Relaxed structures from a DFT study of the gas-phase silylation CuCl + SiH2Cl2 → Cu(SiHCl2) + HCl

They can include metastable forms and fragments. Learned potentials proposed many of the starting structures.

A free molecule (2 Cl, 1 Cu, 1 H and 1 Si atoms, singlet), relaxed in ωB97X-D3(BJ):
5
pbc="F F F"
Cu -1.766 1.294 0.446
Cl 0.46 -1.272 1.491
Si -0.066 -0.06 -0.103
H -0.251 -0.996 -1.239
Cl 1.622 1.034 -0.596

The reactants' complex (3 Cl, 1 Cu, 2 H and 1 Si atoms, singlet), relaxed in ωB97X-D3(BJ):
7
pbc="F F F"
Cu 0.778 0.187 1.732
Cl 0.93 2.125 2.484
Cl 0.412 -1.645 0.543
Si -0.366 -0.272 -0.855
H 0.743 0.605 -1.254
H -1.514 0.384 -0.215
Cl -0.984 -1.383 -2.435
